Relaxed structures: Pnnm NiSb2(110) on F-43m BAs(110)

3 cells of NiSb2(110) on 6 of BAs(110), with [1-10] along [1-1-1]; the film is strained by +1.6% and +1.4% in the plane and −0.8% along its normal. The learned potential PET-MAD placed the film on the substrate, for up to three pairs of terminations. DFT then relaxed up to 6 Å on each side of the interface, with the rest of the substrate held and the rest of the film rigid, and the same atoms of each slab alone.

The interface (84 As, 84 B, 18 Ni and 36 Sb atoms), relaxed in r2SCAN+rVV10:
222
Lattice="6.7606 4.7805 0 -6.7606 9.5609 0 0 0 48" pbc="T T F"
As -0.004 1.116 6.888
As -3.384 5.897 6.888
As -0.004 5.897 6.888
As 3.377 5.897 6.888
As -3.384 10.677 6.888
As -0.004 10.677 6.888
B 1.687 2.119 7.414
B -1.693 6.899 7.414
B 1.687 6.899 7.414
B 5.068 6.899 7.414
B -1.693 11.68 7.414
B 1.687 11.68 7.414
As -1.69 3.611 8.729
As 1.69 3.611 8.729
As 5.07 3.611 8.729
B -0.001 4.776 8.714
B 3.379 4.776 8.714
As -5.071 8.392 8.729
As -1.69 8.392 8.729
As 1.69 8.392 8.729
B -3.381 9.556 8.714
B -0.001 9.556 8.714
B 3.379 9.556 8.714
B -0.001 14.337 8.714
As 0.003 1.188 10.415
B 1.693 2.383 10.432
As -3.378 5.969 10.415
As 0.003 5.969 10.415
As 3.383 5.969 10.415
B -1.688 7.164 10.432
B 1.693 7.164 10.432
B 5.073 7.164 10.432
As -3.378 10.749 10.415
As 0.003 10.749 10.415
B -1.688 11.944 10.432
B 1.693 11.944 10.432
B 0 0 12.107
As -1.69 3.585 12.107
As 1.69 3.585 12.107
As 5.07 3.585 12.107
B -3.38 4.78 12.107
B 0 4.781 12.107
B 3.38 4.78 12.107
As -5.07 8.366 12.107
As -1.69 8.366 12.107
As 1.69 8.366 12.107
B -3.38 9.561 12.107
B 0 9.561 12.107
As 0 1.195 13.797
B -1.69 2.39 13.797
B 1.69 2.39 13.797
As -3.38 5.976 13.797
As 0 5.976 13.797
As 3.38 5.976 13.797
B -5.07 7.171 13.797
B -1.69 7.171 13.797
B 1.69 7.171 13.797
As -3.38 10.756 13.797
As 0 10.756 13.797
B -1.69 11.951 13.797
B 0 0 15.487
As -1.69 3.585 15.487
As 1.69 3.585 15.487
As 5.07 3.585 15.487
B -3.38 4.78 15.487
B 0 4.781 15.487
B 3.38 4.78 15.487
As -5.07 8.366 15.487
As -1.69 8.366 15.487
As 1.69 8.366 15.487
B -3.38 9.561 15.487
B 0 9.561 15.487
As 0 1.195 17.178
B -1.69 2.39 17.178
B 1.69 2.39 17.178
As -3.38 5.976 17.178
As 0 5.976 17.178
As 3.38 5.976 17.178
B -5.07 7.171 17.178
B -1.69 7.171 17.178
B 1.69 7.171 17.178
As -3.38 10.756 17.178
As 0 10.756 17.178
B -1.69 11.951 17.178
B 0 0 18.868
As -1.69 3.585 18.868
As 1.69 3.585 18.868
As 5.07 3.585 18.868
B -3.38 4.78 18.868
B 0 4.781 18.868
B 3.38 4.78 18.868
As -5.07 8.366 18.868
As -1.69 8.366 18.868
As 1.69 8.366 18.868
B -3.38 9.561 18.868
B 0 9.561 18.868
As 0 1.195 20.558
B -1.69 2.39 20.558
B 1.69 2.39 20.558
As -3.38 5.976 20.558
As 0 5.976 20.558
As 3.38 5.976 20.558
B -5.07 7.171 20.558
B -1.69 7.171 20.558
B 1.69 7.171 20.558
As -3.38 10.756 20.558
As 0 10.756 20.558
B -1.69 11.951 20.558
B 0 0 22.248
As -1.69 3.585 22.248
As 1.69 3.585 22.248
As 5.07 3.585 22.248
B -3.38 4.78 22.248
B 0 4.781 22.248
B 3.38 4.78 22.248
As -5.07 8.366 22.248
As -1.69 8.366 22.248
As 1.69 8.366 22.248
B -3.38 9.561 22.248
B 0 9.561 22.248
As 0 1.195 23.938
B -1.69 2.39 23.938
B 1.69 2.39 23.938
As -3.38 5.976 23.938
As 0 5.976 23.938
As 3.38 5.976 23.938
B -5.07 7.171 23.938
B -1.69 7.171 23.938
B 1.69 7.171 23.938
As -3.38 10.756 23.938
As 0 10.756 23.938
B -1.69 11.951 23.938
As -1.682 3.587 25.591
As 5.051 3.579 25.628
B -3.362 4.774 25.582
B 6.749 4.777 25.621
As -5.083 8.38 25.592
As -1.679 8.373 25.636
As 1.7 8.366 25.637
B -3.387 9.549 25.634
B 0.001 9.548 25.62
As 1.682 3.589 25.653
B 0 4.798 25.661
B 3.368 4.778 25.657
As -3.353 6.04 27.193
B 5.056 7.134 27.235
B 1.68 11.893 27.182
As 0.002 1.204 27.309
B 1.683 2.368 27.326
B 1.7 7.177 27.342
As 0.002 10.739 27.31
B -1.729 11.855 27.261
As 0.021 6.021 27.397
As 3.367 5.975 27.381
B -1.671 7.244 27.368
As -3.428 10.7 27.37
As -1.697 3.715 28.734
B -3.396 4.83 28.769
B 0.021 14.191 28.82
As 5.058 3.58 28.856
As -5.064 8.206 28.886
B 0.066 4.698 28.975
As 1.741 8.413 28.997
As 1.747 3.479 29.106
B 3.412 4.739 29.068
As -1.69 8.473 29.123
B 0.067 9.682 29.088
B -3.464 9.573 29.162
Sb -3.672 5.928 30.703
Ni 0.562 11.148 30.793
Ni -3.995 10.657 30.913
Sb -1.755 2.65 31.026
Ni 0.355 4.234 31.028
Ni 4.68 4.93 30.983
Sb -6.206 9.514 31.046
Ni -1.726 7.381 31.197
Sb -1.863 11.867 31.25
Ni 2.55 8.163 31.281
Sb 2.349 5.672 31.457
Sb 0.202 8.829 31.745
Sb 1.447 2.56 32.703
Sb -0.909 5.647 32.74
Sb -3.118 8.919 32.661
Sb 1.328 12.037 33.313
Sb 5.813 5.637 33.475
Sb 3.53 8.877 33.468
Sb 2.457 5.656 34.446
Sb -2.038 12.036 34.442
Sb 0.19 8.899 34.604
Ni 2.277 3.142 35.022
Ni 0.014 6.325 35.006
Ni 4.498 7.14 35.05
Ni -2.271 9.531 35.012
Ni 2.254 10.357 35.049
Ni 0.018 13.464 35.02
Sb -0.19 3.809 35.57
Sb -2.444 6.996 35.57
Sb -4.697 10.183 35.57
Sb 5.463 5.413 36.696
Sb 3.21 8.6 36.696
Sb 0.956 11.787 36.696
Sb 3.18 3.794 37.322
Sb 0.926 6.981 37.322
Sb -1.327 10.168 37.322
Sb -0.215 3.786 38.578
Sb -2.469 6.973 38.578
Sb -4.722 10.16 38.578
Ni -0.424 1.248 38.931
Ni -2.678 4.435 38.931
Ni 1.869 5.257 38.881
Ni -4.931 7.622 38.931
Ni -0.384 8.444 38.881
Ni -2.638 11.631 38.881
Sb 3.926 6.711 39.634
Sb 1.672 9.898 39.634
Sb -0.582 13.085 39.634
Sb 2.888 3.587 40.558
Sb 0.635 6.774 40.558
Sb -1.619 9.961 40.558
Sb 0.522 1.909 41.142
Sb -1.731 5.096 41.142
Sb -3.985 8.283 41.142

The strained slab of Pnnm NiSb2(110) alone (18 Ni and 36 Sb atoms), relaxed in r2SCAN+rVV10:
54
Lattice="6.7606 4.7805 0 -6.7606 9.5609 0 0 0 24" pbc="T T F"
Sb -1.727 2.728 6.78
Sb -3.98 5.915 6.78
Sb -6.234 9.102 6.78
Ni 4.883 5.011 7.329
Ni 2.629 8.198 7.329
Ni 0.376 11.385 7.329
Ni 0.296 4.159 7.36
Ni -1.957 7.346 7.36
Ni -4.211 10.533 7.36
Sb 2.393 5.641 7.533
Sb 0.139 8.828 7.533
Sb -2.115 12.015 7.533
Sb 1.351 2.515 8.806
Sb -0.902 5.702 8.806
Sb -3.156 8.889 8.806
Sb 5.816 5.673 9.496
Sb 3.563 8.86 9.496
Sb 1.309 12.047 9.496
Sb 2.429 5.668 10.458
Sb 0.176 8.855 10.458
Sb -2.078 12.042 10.458
Ni 2.229 3.137 11.106
Ni -0.024 6.324 11.106
Ni 4.485 7.122 11.133
Ni -2.278 9.511 11.106
Ni 2.232 10.309 11.133
Ni -0.022 13.496 11.133
Sb -0.223 3.796 11.66
Sb -2.477 6.982 11.66
Sb -4.731 10.17 11.66
Sb 5.43 5.399 12.787
Sb 3.177 8.586 12.787
Sb 0.923 11.773 12.787
Sb 3.147 3.78 13.412
Sb 0.893 6.967 13.412
Sb -1.36 10.154 13.412
Sb -0.248 3.772 14.668
Sb -2.502 6.959 14.668
Sb -4.755 10.146 14.668
Ni -0.457 1.235 15.022
Ni -2.711 4.422 15.022
Ni 1.836 5.243 14.971
Ni -4.964 7.609 15.022
Ni -0.417 8.43 14.971
Ni -2.671 11.617 14.971
Sb 3.892 6.697 15.724
Sb 1.639 9.884 15.724
Sb -0.615 13.071 15.724
Sb 2.855 3.574 16.648
Sb 0.602 6.761 16.648
Sb -1.652 9.948 16.648
Sb 0.489 1.896 17.232
Sb -1.765 5.083 17.232
Sb -4.018 8.27 17.232

The interface (84 As, 84 B, 18 Ni and 36 Sb atoms), relaxed in r2SCAN+rVV10:
222
Lattice="6.7606 4.7805 0 -6.7606 9.5609 0 0 0 48" pbc="T T F"
As -0.004 1.116 6.621
As -3.384 5.897 6.621
As -0.004 5.897 6.621
As 3.377 5.897 6.621
As -3.384 10.677 6.621
As -0.004 10.677 6.621
B 1.687 2.119 7.148
B -1.693 6.899 7.148
B 1.687 6.899 7.148
B 5.068 6.899 7.148
B -1.693 11.68 7.148
B 1.687 11.68 7.148
B -0.001 4.776 8.447
B 3.379 4.776 8.447
B -3.381 9.556 8.447
B -0.001 9.556 8.447
B 3.379 9.556 8.447
B -0.001 14.337 8.447
As -1.69 3.611 8.462
As 1.69 3.611 8.462
As 5.07 3.611 8.462
As -5.071 8.392 8.462
As -1.69 8.392 8.462
As 1.69 8.392 8.462
As 0.003 1.188 10.148
As -3.378 5.969 10.148
As 0.003 5.969 10.148
As 3.383 5.969 10.148
As -3.378 10.749 10.148
As 0.003 10.749 10.148
B 1.693 2.383 10.165
B -1.688 7.164 10.165
B 1.693 7.164 10.165
B 5.073 7.164 10.165
B -1.688 11.944 10.165
B 1.693 11.944 10.165
B 0 0 11.841
As -1.69 3.585 11.841
As 1.69 3.585 11.841
As 5.07 3.585 11.841
B -3.38 4.78 11.841
B 0 4.781 11.841
B 3.38 4.78 11.841
As -5.07 8.366 11.841
As -1.69 8.366 11.841
As 1.69 8.366 11.841
B -3.38 9.561 11.841
B 0 9.561 11.841
As 0 1.195 13.531
B -1.69 2.39 13.531
B 1.69 2.39 13.531
As -3.38 5.976 13.531
As 0 5.976 13.531
As 3.38 5.976 13.531
B -5.07 7.171 13.531
B -1.69 7.171 13.531
B 1.69 7.171 13.531
As -3.38 10.756 13.531
As 0 10.756 13.531
B -1.69 11.951 13.531
B 0 0 15.221
As -1.69 3.585 15.221
As 1.69 3.585 15.221
As 5.07 3.585 15.221
B -3.38 4.78 15.221
B 0 4.781 15.221
B 3.38 4.78 15.221
As -5.07 8.366 15.221
As -1.69 8.366 15.221
As 1.69 8.366 15.221
B -3.38 9.561 15.221
B 0 9.561 15.221
As 0 1.195 16.911
B -1.69 2.39 16.911
B 1.69 2.39 16.911
As -3.38 5.976 16.911
As 0 5.976 16.911
As 3.38 5.976 16.911
B -5.07 7.171 16.911
B -1.69 7.171 16.911
B 1.69 7.171 16.911
As -3.38 10.756 16.911
As 0 10.756 16.911
B -1.69 11.951 16.911
B 0 0 18.601
As -1.69 3.585 18.601
As 1.69 3.585 18.601
As 5.07 3.585 18.601
B -3.38 4.78 18.601
B 0 4.781 18.601
B 3.38 4.78 18.601
As -5.07 8.366 18.601
As -1.69 8.366 18.601
As 1.69 8.366 18.601
B -3.38 9.561 18.601
B 0 9.561 18.601
As 0 1.195 20.291
B -1.69 2.39 20.291
B 1.69 2.39 20.291
As -3.38 5.976 20.291
As 0 5.976 20.291
As 3.38 5.976 20.291
B -5.07 7.171 20.291
B -1.69 7.171 20.291
B 1.69 7.171 20.291
As -3.38 10.756 20.291
As 0 10.756 20.291
B -1.69 11.951 20.291
B 0 0 21.982
As -1.69 3.585 21.982
As 1.69 3.585 21.982
As 5.07 3.585 21.982
B -3.38 4.78 21.982
B 0 4.781 21.982
B 3.38 4.78 21.982
As -5.07 8.366 21.982
As -1.69 8.366 21.982
As 1.69 8.366 21.982
B -3.38 9.561 21.982
B 0 9.561 21.982
As 0 1.195 23.672
B -1.69 2.39 23.672
B 1.69 2.39 23.672
As -3.38 5.976 23.672
As 0 5.976 23.672
As 3.38 5.976 23.672
B -5.07 7.171 23.672
B -1.69 7.171 23.672
B 1.69 7.171 23.672
As -3.38 10.756 23.672
As 0 10.756 23.672
B -1.69 11.951 23.672
As -1.689 3.593 25.34
As 1.701 3.577 25.349
B 0.022 4.767 25.342
As -1.697 8.392 25.311
B 0.007 14.315 25.347
B 3.38 4.768 25.36
As -5.071 8.341 25.389
As 1.681 8.395 25.36
B -3.391 9.572 25.364
B -0.015 9.586 25.399
B 3.373 9.559 25.352
As -1.685 13.131 25.398
B -1.682 7.132 26.894
As 0.007 1.179 27.001
B 1.671 2.393 27.035
As -3.373 5.963 27.044
As 0.025 6.026 26.996
As 3.354 6 27.021
B 5.075 7.126 26.965
B 1.724 7.223 27.044
As -3.389 10.762 27.08
B 1.673 11.938 27.116
As -0.006 10.734 27.186
B -1.707 11.967 27.167
B -0.06 4.741 28.546
As -1.661 8.238 28.559
B -3.39 9.377 28.585
B 0.021 0.08 28.744
As -1.623 3.487 28.655
As 1.622 3.624 28.724
B -3.221 4.772 28.746
As 4.997 3.785 28.817
B 3.241 4.903 28.751
As 1.821 8.343 28.848
As -5.14 8.277 28.887
B 0.02 9.409 28.869
Sb -1.822 6.177 30.288
Sb -0.048 1.764 30.362
Sb 2.468 6.206 30.711
Sb -3.206 9.992 30.698
Sb -0.116 9.795 31.175
Sb 4.546 3.282 31.427
Ni 0.012 5.123 31.898
Ni 2.373 9.04 32.026
Ni 2.22 1.82 32.14
Ni 4.772 5.862 32.078
Ni -2.144 8.194 32.074
Ni 0.129 12.148 32.12
Sb -1.992 3.598 32.484
Sb -4.207 6.759 32.457
Sb -6.382 9.754 32.762
Sb 1.349 3.672 33.594
Sb -0.776 6.771 33.665
Sb -3.073 9.935 33.766
Sb 3.721 5.216 34.289
Sb 1.532 8.377 34.28
Sb -0.763 11.566 34.367
Sb -1.879 3.627 35.411
Sb -4.116 6.784 35.384
Sb 0.369 0.439 35.577
Ni 0.57 2.959 35.98
Ni 5.077 3.754 35.981
Ni -1.683 6.146 35.98
Ni 2.824 6.941 35.981
Ni -3.937 9.333 35.98
Ni 0.57 10.128 35.981
Sb 3.014 2.295 36.612
Sb 0.761 5.482 36.612
Sb -1.493 8.669 36.612
Sb 4.139 5.482 37.63
Sb 1.885 8.668 37.63
Sb -0.368 11.856 37.63
Sb -0.336 2.313 38.253
Sb -2.589 5.5 38.253
Sb -4.843 8.688 38.253
Sb 2.999 2.279 39.525
Sb 0.745 5.466 39.525
Sb -1.508 8.653 39.525
Ni 0.93 0.818 39.834
Ni -1.324 4.005 39.834
Ni 3.204 4.813 39.796
Ni -3.577 7.192 39.834
Ni 0.951 8 39.796
Ni -1.303 11.187 39.796
Sb 5.642 4.141 40.583
Sb 3.388 7.328 40.583
Sb 1.135 10.515 40.583
Sb -0.413 2.258 41.467
Sb -2.667 5.445 41.467
Sb -4.921 8.632 41.467

The strained slab of Pnnm NiSb2(110) alone (18 Ni and 36 Sb atoms), relaxed in r2SCAN+rVV10:
54
Lattice="6.7606 4.7805 0 -6.7606 9.5609 0 0 0 25.6" pbc="T T F"
Sb -3.092 9.954 7.276
Sb 0.322 2.785 7.607
Sb -1.926 6.015 7.601
Sb 4.446 3.279 8.227
Sb -0.11 9.723 8.226
Sb 2.187 6.511 8.345
Ni 4.661 5.869 8.882
Ni 2.391 9.053 8.885
Ni 0.049 12.172 8.927
Ni 2.382 1.854 8.956
Ni 0.099 5.036 8.964
Ni -2.141 8.252 8.955
Sb 0.374 0.312 9.337
Sb -4.263 6.865 9.332
Sb -1.988 3.57 9.414
Sb 1.51 3.626 10.546
Sb -0.763 6.837 10.546
Sb -3.098 9.947 10.56
Sb 3.789 5.255 11.139
Sb 1.529 8.443 11.143
Sb -0.801 11.572 11.15
Sb 0.375 0.459 12.261
Sb -1.881 3.638 12.321
Sb -4.127 6.826 12.259
Ni 0.568 2.981 12.821
Ni 5.075 3.776 12.822
Ni -1.686 6.167 12.821
Ni 2.821 6.963 12.822
Ni -3.939 9.354 12.821
Ni 0.567 10.15 12.822
Sb 3.012 2.317 13.453
Sb 0.758 5.504 13.453
Sb -1.495 8.691 13.453
Sb 4.136 5.504 14.471
Sb 1.883 8.69 14.471
Sb -0.371 11.877 14.471
Sb -0.338 2.335 15.094
Sb -2.592 5.522 15.094
Sb -4.845 8.709 15.094
Sb 2.996 2.301 16.367
Sb 0.743 5.488 16.367
Sb -1.511 8.675 16.367
Ni 3.202 4.835 16.637
Ni 0.948 8.022 16.637
Ni -1.305 11.209 16.637
Ni 0.928 0.84 16.675
Ni -1.326 4.027 16.675
Ni -3.58 7.214 16.675
Sb 5.639 4.163 17.424
Sb 3.386 7.35 17.424
Sb 1.132 10.537 17.424
Sb -0.416 2.28 18.308
Sb -2.669 5.467 18.308
Sb -4.923 8.654 18.308

The interface (84 As, 84 B, 18 Ni and 36 Sb atoms), relaxed in r2SCAN+rVV10:
222
Lattice="6.7606 4.7805 0 -6.7606 9.5609 0 0 0 48" pbc="T T F"
As -0.004 1.116 6.792
As -3.384 5.897 6.792
As -0.004 5.897 6.792
As 3.377 5.897 6.792
As -3.384 10.677 6.792
As -0.004 10.677 6.792
B 1.687 2.119 7.319
B -1.693 6.899 7.319
B 1.687 6.899 7.319
B 5.068 6.899 7.319
B -1.693 11.68 7.319
B 1.687 11.68 7.319
As -1.69 3.611 8.633
As 1.69 3.611 8.633
As 5.07 3.611 8.633
B -0.001 4.776 8.618
B 3.379 4.776 8.618
As -5.071 8.392 8.633
As -1.69 8.392 8.633
As 1.69 8.392 8.633
B -3.381 9.556 8.618
B -0.001 9.556 8.618
B 3.379 9.556 8.618
B -0.001 14.337 8.618
As 0.003 1.188 10.319
B 1.693 2.383 10.336
As -3.378 5.969 10.319
As 0.003 5.969 10.319
As 3.383 5.969 10.319
B -1.688 7.164 10.336
B 1.693 7.164 10.336
B 5.073 7.164 10.336
As -3.378 10.749 10.319
As 0.003 10.749 10.319
B -1.688 11.944 10.336
B 1.693 11.944 10.336
B 0 0 12.012
As -1.69 3.585 12.012
As 1.69 3.585 12.012
As 5.07 3.585 12.012
B -3.38 4.78 12.012
B 0 4.781 12.012
B 3.38 4.78 12.012
As -5.07 8.366 12.012
As -1.69 8.366 12.012
As 1.69 8.366 12.012
B -3.38 9.561 12.012
B 0 9.561 12.012
As 0 1.195 13.702
B -1.69 2.39 13.702
B 1.69 2.39 13.702
As -3.38 5.976 13.702
As 0 5.976 13.702
As 3.38 5.976 13.702
B -5.07 7.171 13.702
B -1.69 7.171 13.702
B 1.69 7.171 13.702
As -3.38 10.756 13.702
As 0 10.756 13.702
B -1.69 11.951 13.702
B 0 0 15.392
As -1.69 3.585 15.392
As 1.69 3.585 15.392
As 5.07 3.585 15.392
B -3.38 4.78 15.392
B 0 4.781 15.392
B 3.38 4.78 15.392
As -5.07 8.366 15.392
As -1.69 8.366 15.392
As 1.69 8.366 15.392
B -3.38 9.561 15.392
B 0 9.561 15.392
As 0 1.195 17.082
B -1.69 2.39 17.082
B 1.69 2.39 17.082
As -3.38 5.976 17.082
As 0 5.976 17.082
As 3.38 5.976 17.082
B -5.07 7.171 17.082
B -1.69 7.171 17.082
B 1.69 7.171 17.082
As -3.38 10.756 17.082
As 0 10.756 17.082
B -1.69 11.951 17.082
B 0 0 18.772
As -1.69 3.585 18.772
As 1.69 3.585 18.772
As 5.07 3.585 18.772
B -3.38 4.78 18.772
B 0 4.781 18.772
B 3.38 4.78 18.772
As -5.07 8.366 18.772
As -1.69 8.366 18.772
As 1.69 8.366 18.772
B -3.38 9.561 18.772
B 0 9.561 18.772
As 0 1.195 20.462
B -1.69 2.39 20.462
B 1.69 2.39 20.462
As -3.38 5.976 20.462
As 0 5.976 20.462
As 3.38 5.976 20.462
B -5.07 7.171 20.462
B -1.69 7.171 20.462
B 1.69 7.171 20.462
As -3.38 10.756 20.462
As 0 10.756 20.462
B -1.69 11.951 20.462
B 0 0 22.152
As -1.69 3.585 22.152
As 1.69 3.585 22.152
As 5.07 3.585 22.152
B -3.38 4.78 22.152
B 0 4.781 22.152
B 3.38 4.78 22.152
As -5.07 8.366 22.152
As -1.69 8.366 22.152
As 1.69 8.366 22.152
B -3.38 9.561 22.152
B 0 9.561 22.152
As 0 1.195 23.843
B -1.69 2.39 23.843
B 1.69 2.39 23.843
As -3.38 5.976 23.843
As 0 5.976 23.843
As 3.38 5.976 23.843
B -5.07 7.171 23.843
B -1.69 7.171 23.843
B 1.69 7.171 23.843
As -3.38 10.756 23.843
As 0 10.756 23.843
B -1.69 11.951 23.843
As -1.689 3.613 25.489
As 1.706 3.584 25.519
B 0.008 4.768 25.497
B 3.403 4.763 25.513
As -5.064 8.341 25.548
As -1.7 8.376 25.523
As 1.689 8.38 25.53
B -6.744 9.544 25.521
B -3.389 9.561 25.531
B -3.385 4.797 25.558
B -0.003 9.565 25.573
As -1.67 13.128 25.55
B -1.651 2.414 27.121
As -0.006 6.002 27.127
As -0.01 1.206 27.178
B 1.688 2.381 27.211
As 3.411 6.051 27.158
B -1.687 7.151 27.17
B 1.684 7.176 27.185
As -3.353 10.752 27.233
As -3.373 5.938 27.322
B -1.674 11.929 27.251
B 1.679 11.909 27.259
As 0.011 10.719 27.352
B 3.478 4.67 28.586
As -1.611 3.508 28.84
As 1.687 3.807 28.767
B -0.068 4.887 28.823
B -3.331 9.434 28.825
B 6.664 4.849 28.863
As -1.589 8.286 28.873
As -5.136 8.438 28.856
As 1.712 8.161 29
B 3.373 9.358 28.977
As -1.697 13.089 29.02
B 0.096 9.444 29.055
Sb -0.648 6.366 30.593
Sb -0.931 1.423 30.663
Sb -3.338 10.314 30.872
Sb 1.493 2.821 31.113
Sb -3.09 5.088 31.223
Sb -5.258 8.237 31.522
Sb 0.195 9.792 31.771
Sb 2.544 6.566 32.298
Sb 4.761 3.421 32.572
Ni 0.116 7.256 32.814
Ni -2.27 3.33 32.941
Ni -4.368 6.434 32.916
Ni -2.116 10.442 32.971
Ni 2.319 4.066 33.056
Ni -6.718 9.571 33.073
Sb -0.152 4.72 33.519
Sb -2.281 7.913 33.523
Sb -4.633 10.983 33.688
Sb 5.477 6.372 34.56
Sb 3.204 9.52 34.645
Sb 1.045 12.569 34.673
Sb 0.926 7.844 35.169
Sb 3.215 4.712 35.275
Sb -1.296 11.03 35.256
Sb 2.029 1.455 36.405
Sb -0.224 4.642 36.405
Sb -2.478 7.829 36.405
Ni 4.089 2.924 36.931
Ni 1.836 6.111 36.931
Ni -0.418 9.298 36.931
Ni -0.425 2.112 36.959
Ni -2.679 5.299 36.959
Ni -4.932 8.486 36.959
Sb 6.143 4.368 37.624
Sb 3.89 7.555 37.624
Sb 1.636 10.742 37.624
Sb 2.74 4.358 38.574
Sb 0.486 7.545 38.574
Sb -1.767 10.732 38.574
Sb 0.46 2.736 39.243
Sb -1.793 5.923 39.243
Sb -4.047 9.11 39.243
Sb 6.147 4.369 40.524
Sb 3.893 7.556 40.524
Sb 1.64 10.743 40.524
Ni 1.489 1.073 40.694
Ni -0.764 4.261 40.694
Ni -3.018 7.448 40.694
Ni 3.646 4.99 40.772
Ni 1.393 8.177 40.772
Ni -0.861 11.364 40.772
Sb 3.494 2.491 41.301
Sb 1.241 5.678 41.301
Sb -1.013 8.865 41.301

The strained slab of Pnnm NiSb2(110) alone (18 Ni and 36 Sb atoms), relaxed in r2SCAN+rVV10:
54
Lattice="6.7606 4.7805 0 -6.7606 9.5609 0 0 0 24" pbc="T T F"
Sb 1.624 3.041 6.748
Sb -3.362 10.098 6.735
Sb -0.723 6.233 6.864
Sb -0.94 1.638 7.391
Sb -3.27 4.845 7.36
Sb -5.48 8.098 7.377
Sb 2.484 6.52 8.299
Sb 0.257 9.736 8.336
Sb -2.001 12.896 8.376
Ni -2.188 3.19 9.032
Ni 2.341 3.988 8.994
Ni -4.437 6.416 9.033
Ni 0.055 7.254 9
Ni -2.186 10.367 8.978
Ni -6.712 9.555 9.093
Sb -0.092 4.643 9.345
Sb -2.378 7.861 9.431
Sb -4.636 11.025 9.414
Sb 3.297 9.473 10.622
Sb 5.499 6.262 10.652
Sb 1.006 12.618 10.658
Sb 3.21 4.644 11.222
Sb 0.991 7.859 11.206
Sb -1.302 11.018 11.214
Sb -0.15 4.655 12.369
Sb -2.403 7.842 12.369
Sb -4.657 11.029 12.369
Ni -0.351 2.124 12.923
Ni -2.604 5.311 12.923
Ni 1.91 6.123 12.896
Ni -4.858 8.498 12.923
Ni -0.344 9.31 12.896
Ni -2.597 12.497 12.896
Sb 3.964 7.567 13.588
Sb 1.71 10.754 13.588
Sb -0.543 13.941 13.588
Sb 2.814 4.37 14.538
Sb 0.56 7.557 14.538
Sb -1.693 10.744 14.538
Sb 0.535 2.748 15.208
Sb -1.719 5.935 15.208
Sb -3.972 9.122 15.208
Sb 3.967 7.568 16.488
Sb 1.714 10.755 16.488
Sb -0.54 13.942 16.488
Ni -0.69 4.273 16.659
Ni 3.721 5.002 16.736
Ni -2.943 7.46 16.659
Ni 1.467 8.189 16.736
Ni -5.197 10.647 16.659
Ni -0.786 11.376 16.736
Sb 1.315 5.69 17.266
Sb -0.939 8.877 17.266
Sb -3.192 12.064 17.266
